Relaxed structures from a DFT study of the reaction Si (adatom) + In (top layer) → Si (top layer) + In (adatom) (incorporation of an adatom) on clean InN(11-20)

They can include metastable forms and reference structures, such as a clean host or a free molecule. Learned potentials proposed many of the starting structures, and made any amorphous part.

A slab (H16In40N40Si), relaxed in r2SCAN+rVV10 with the first 32 atoms held:
97
Lattice="12.2549 0 0 0 11.4112 0 0 0 22.5" pbc="T T F"
H 4.277 2.294 6
H 10.405 2.294 6
H 1.85 5.147 6
H 7.978 5.147 6
H 4.277 8 6
H 10.405 8 6
H 1.85 10.852 6
H 7.978 10.852 6
H 1.5 2.487 6.607
H 7.627 2.487 6.607
H 4.628 5.34 6.607
H 10.755 5.34 6.607
H 1.5 8.193 6.607
H 7.627 8.193 6.607
H 4.628 11.046 6.607
H 10.755 11.046 6.607
In 1.021 0 7.436
In 7.149 0 7.436
N 1.021 2.165 7.436
N 7.149 2.165 7.436
In 5.106 2.853 7.436
In 11.234 2.853 7.436
N 5.106 5.018 7.436
N 11.234 5.018 7.436
In 1.021 5.706 7.436
In 7.149 5.706 7.436
N 1.021 7.87 7.436
N 7.149 7.87 7.436
In 5.106 8.558 7.436
In 11.234 8.558 7.436
N 5.106 10.723 7.436
N 11.234 10.723 7.436
In 4.052 0.041 9.2
In 10.198 0.046 9.202
N 4.119 2.2 9.238
N 10.255 2.208 9.247
In 2.071 2.881 9.207
In 8.207 2.874 9.195
N 1.99 5.047 9.241
N 8.162 5.038 9.227
In 4.029 5.739 9.171
In 10.2 5.746 9.203
N 4.102 7.901 9.219
N 10.245 7.909 9.235
In 2.064 8.597 9.198
In 8.212 8.614 9.168
N 2.008 10.76 9.239
N 8.149 10.776 9.235
N 5.076 5.043 10.913
In 7.091 5.766 10.895
N 7.163 7.92 10.917
In 7.12 0.036 10.979
In 1.016 0.053 10.998
N 1.061 2.221 11.003
N 7.17 2.214 10.986
In 5.104 2.879 11.018
In 11.263 2.898 11.01
N 11.184 5.069 11.003
In 0.999 5.736 11.005
N 1.046 7.906 10.973
In 5.11 8.613 10.956
In 11.266 8.612 10.976
N 5.072 10.777 10.989
N 11.214 10.783 10.986
In 4.078 5.717 12.718
N 4.064 7.868 12.718
In 8.213 8.564 12.704
In 4.077 0.03 12.836
In 10.186 0.059 12.789
N 10.185 2.237 12.797
In 2.106 2.861 12.831
In 8.144 2.919 12.759
N 2.061 5.031 12.795
In 10.187 5.761 12.82
N 10.234 7.911 12.763
In 2.053 8.599 12.787
N 8.159 10.721 12.767
N 2.042 10.759 12.791
N 4.166 2.199 12.852
N 8.073 5.124 12.855
Si 6.903 5.862 13.882
N 5.49 5.054 14.209
N 7.09 7.489 14.207
In 6.964 0.086 14.344
In 0.852 5.883 14.348
In 5.29 8.583 14.285
In 0.841 0.163 14.367
In 11.434 3.017 14.403
In 11.409 8.747 14.352
N 1.077 2.202 14.582
N 7.249 2.163 14.622
In 5.166 2.975 14.646
N 11.198 5.072 14.553
N 1.057 7.927 14.557
N 5.113 10.62 14.564
N 11.164 10.791 14.571
In 8.842 2.51 16.045

A slab (H16In40N40Si), relaxed in r2SCAN+rVV10 with the first 32 atoms held:
97
Lattice="12.2549 0 0 0 11.4112 0 0 0 22.5" pbc="T T F"
H 4.277 2.294 6
H 10.405 2.294 6
H 1.85 5.147 6
H 7.978 5.147 6
H 4.277 8 6
H 10.405 8 6
H 1.85 10.852 6
H 7.978 10.852 6
H 1.5 2.487 6.607
H 7.627 2.487 6.607
H 4.628 5.34 6.607
H 10.755 5.34 6.607
H 1.5 8.193 6.607
H 7.627 8.193 6.607
H 4.628 11.046 6.607
H 10.755 11.046 6.607
In 1.021 0 7.436
In 7.149 0 7.436
N 1.021 2.165 7.436
N 7.149 2.165 7.436
In 5.106 2.853 7.436
In 11.234 2.853 7.436
N 5.106 5.018 7.436
N 11.234 5.018 7.436
In 1.021 5.706 7.436
In 7.149 5.706 7.436
N 1.021 7.87 7.436
N 7.149 7.87 7.436
In 5.106 8.558 7.436
In 11.234 8.558 7.436
N 5.106 10.723 7.436
N 11.234 10.723 7.436
In 4.052 0.041 9.2
In 10.199 0.045 9.202
N 4.119 2.201 9.239
N 10.255 2.208 9.246
In 2.071 2.882 9.206
In 8.208 2.874 9.194
N 1.99 5.047 9.242
N 8.162 5.038 9.227
In 4.028 5.74 9.171
In 10.201 5.746 9.203
N 4.103 7.902 9.219
N 10.245 7.909 9.235
In 2.063 8.597 9.198
In 8.213 8.614 9.168
N 2.008 10.76 9.239
N 8.15 10.775 9.234
N 5.076 5.044 10.914
In 7.091 5.767 10.895
N 7.162 7.921 10.917
In 7.121 0.036 10.977
In 1.016 0.052 10.999
N 1.062 2.221 11.002
N 7.17 2.214 10.985
In 5.105 2.88 11.018
In 11.263 2.897 11.008
N 11.184 5.068 11.004
In 0.999 5.736 11.006
N 1.046 7.906 10.973
In 5.109 8.614 10.957
In 11.266 8.611 10.977
N 5.072 10.778 10.989
N 11.215 10.781 10.984
In 4.076 5.72 12.717
N 4.064 7.871 12.72
In 8.213 8.564 12.704
In 4.076 0.031 12.835
In 10.188 0.057 12.789
N 4.165 2.2 12.85
N 10.184 2.234 12.79
In 2.104 2.861 12.83
In 8.146 2.92 12.758
N 2.06 5.031 12.796
In 10.187 5.761 12.822
N 10.233 7.91 12.764
In 2.051 8.598 12.79
N 8.16 10.721 12.766
N 2.042 10.759 12.792
N 8.072 5.125 12.855
Si 6.901 5.862 13.883
N 5.488 5.059 14.21
N 7.088 7.49 14.206
In 6.965 0.095 14.336
In 5.29 8.587 14.287
In 0.84 0.161 14.369
In 11.424 3.012 14.398
In 0.848 5.878 14.352
In 11.408 8.745 14.355
N 1.069 2.202 14.577
N 7.246 2.17 14.613
In 5.163 2.981 14.647
N 11.192 5.066 14.556
N 1.055 7.922 14.558
N 5.117 10.624 14.56
N 11.163 10.79 14.572
In 8.781 2.57 16.09

A slab (H16In40N40Si), relaxed in r2SCAN+rVV10 with the first 32 atoms held:
97
Lattice="12.2549 0 0 0 11.4112 0 0 0 22.5" pbc="T T F"
H 4.277 2.294 6
H 10.405 2.294 6
H 1.85 5.147 6
H 7.978 5.147 6
H 4.277 8 6
H 10.405 8 6
H 1.85 10.852 6
H 7.978 10.852 6
H 1.5 2.487 6.607
H 7.627 2.487 6.607
H 4.628 5.34 6.607
H 10.755 5.34 6.607
H 1.5 8.193 6.607
H 7.627 8.193 6.607
H 4.628 11.046 6.607
H 10.755 11.046 6.607
In 1.021 0 7.436
In 7.149 0 7.436
N 1.021 2.165 7.436
N 7.149 2.165 7.436
In 5.106 2.853 7.436
In 11.234 2.853 7.436
N 5.106 5.018 7.436
N 11.234 5.018 7.436
In 1.021 5.706 7.436
In 7.149 5.706 7.436
N 1.021 7.87 7.436
N 7.149 7.87 7.436
In 5.106 8.558 7.436
In 11.234 8.558 7.436
N 5.106 10.723 7.436
N 11.234 10.723 7.436
In 4.048 0.025 9.193
In 10.203 0.041 9.204
N 4.109 2.19 9.225
N 10.25 2.205 9.236
In 2.069 2.88 9.202
In 8.205 2.873 9.2
N 1.997 5.046 9.238
N 8.156 5.038 9.228
In 10.191 5.748 9.2
In 4.035 5.756 9.172
N 4.114 7.916 9.234
N 10.237 7.908 9.228
In 2.069 8.604 9.19
In 8.204 8.617 9.178
N 1.999 10.766 9.247
N 8.155 10.778 9.229
N 5.085 5.032 10.907
In 7.103 5.764 10.913
N 1.003 7.885 10.941
N 7.189 7.915 10.935
N 5.111 10.787 10.942
In 7.16 0.041 10.998
In 1.013 0.053 11.039
N 1.048 2.225 10.982
N 7.193 2.227 10.998
In 5.125 2.867 10.969
In 11.253 2.902 10.989
N 11.162 5.074 11.01
In 0.98 5.717 10.992
In 5.143 8.623 10.997
In 11.224 8.612 10.984
N 11.219 10.776 10.975
In 4.06 5.762 12.677
N 4.079 7.887 12.702
In 2.08 8.615 12.656
In 10.248 0.055 12.817
N 4.118 2.177 12.784
N 10.213 2.23 12.77
In 2.066 2.821 12.829
In 8.198 2.899 12.823
N 2.063 5.011 12.773
In 10.166 5.757 12.849
N 10.217 7.906 12.795
In 8.155 8.575 12.781
N 8.219 10.72 12.759
N 2.046 10.769 12.792
In 4.103 11.383 12.799
N 8.048 5.13 12.879
Si 6.878 5.876 13.911
N 5.437 5.08 14.214
N 6.981 7.502 14.215
In 6.986 0.113 14.317
In 5.39 2.998 14.267
In 11.464 2.966 14.345
In 0.856 5.85 14.315
In 11.425 8.806 14.318
N 5.192 10.559 14.417
N 11.223 5.027 14.541
N 1.095 7.92 14.526
N 11.269 10.828 14.547
N 1.088 2.16 14.584
N 7.247 2.152 14.581
In 5.066 8.443 14.626
In 1.065 0.056 14.73
In 2.547 9.217 15.796

A slab (H16In40N40Si), relaxed in r2SCAN+rVV10 with the first 32 atoms held:
97
Lattice="12.2549 0 0 0 11.4112 0 0 0 22.5" pbc="T T F"
H 4.277 2.294 6
H 10.405 2.294 6
H 1.85 5.147 6
H 7.978 5.147 6
H 4.277 8 6
H 10.405 8 6
H 1.85 10.852 6
H 7.978 10.852 6
H 1.5 2.487 6.607
H 7.627 2.487 6.607
H 4.628 5.34 6.607
H 10.755 5.34 6.607
H 1.5 8.193 6.607
H 7.627 8.193 6.607
H 4.628 11.046 6.607
H 10.755 11.046 6.607
In 1.021 0 7.436
In 7.149 0 7.436
N 1.021 2.165 7.436
N 7.149 2.165 7.436
In 5.106 2.853 7.436
In 11.234 2.853 7.436
N 5.106 5.018 7.436
N 11.234 5.018 7.436
In 1.021 5.706 7.436
In 7.149 5.706 7.436
N 1.021 7.87 7.436
N 7.149 7.87 7.436
In 5.106 8.558 7.436
In 11.234 8.558 7.436
N 5.106 10.723 7.436
N 11.234 10.723 7.436
In 4.056 0.03 9.197
In 10.197 0.04 9.2
N 4.107 2.194 9.228
N 10.249 2.202 9.236
In 2.066 2.9 9.198
In 8.206 2.876 9.198
N 8.156 5.039 9.226
In 10.196 5.744 9.204
In 4.028 5.752 9.174
N 4.12 7.913 9.234
N 10.237 7.906 9.227
In 2.072 8.586 9.194
In 8.204 8.613 9.177
N 2.015 10.751 9.227
N 8.15 10.776 9.233
N 1.985 5.062 9.251
N 5.085 5.038 10.911
In 7.106 5.764 10.915
N 1.018 7.9 10.946
N 7.183 7.916 10.929
In 1.017 0.047 10.977
In 7.149 0.045 10.995
N 1.049 2.211 10.971
N 7.191 2.229 10.996
In 5.124 2.874 10.973
In 11.255 2.896 10.99
N 11.161 5.064 11.008
In 0.976 5.731 11.043
In 5.136 8.619 11.001
In 11.24 8.603 10.977
N 5.101 10.788 10.962
N 11.22 10.772 10.973
In 4.037 5.765 12.673
N 4.084 7.905 12.722
In 2.067 8.593 12.715
N 2.07 10.76 12.747
In 10.204 0.019 12.798
N 4.121 2.179 12.796
N 10.207 2.194 12.765
In 2.08 2.875 12.79
In 8.199 2.91 12.817
N 2.039 5.026 12.787
N 10.223 7.905 12.779
In 8.17 8.561 12.765
N 8.187 10.709 12.765
In 4.12 11.392 12.83
N 8.057 5.137 12.877
In 10.208 5.758 12.86
Si 6.888 5.891 13.905
N 5.439 5.106 14.212
N 7.006 7.516 14.21
In 6.979 0.124 14.33
In 0.861 0.15 14.319
In 5.389 3.027 14.273
In 11.407 3.001 14.347
In 11.483 8.693 14.312
N 1.06 2.189 14.54
N 1.121 7.852 14.497
N 5.166 10.606 14.502
N 11.22 10.732 14.547
N 7.242 2.162 14.571
N 11.228 5.04 14.553
In 5.107 8.505 14.615
In 0.995 5.618 14.671
In 2.874 7.25 15.873
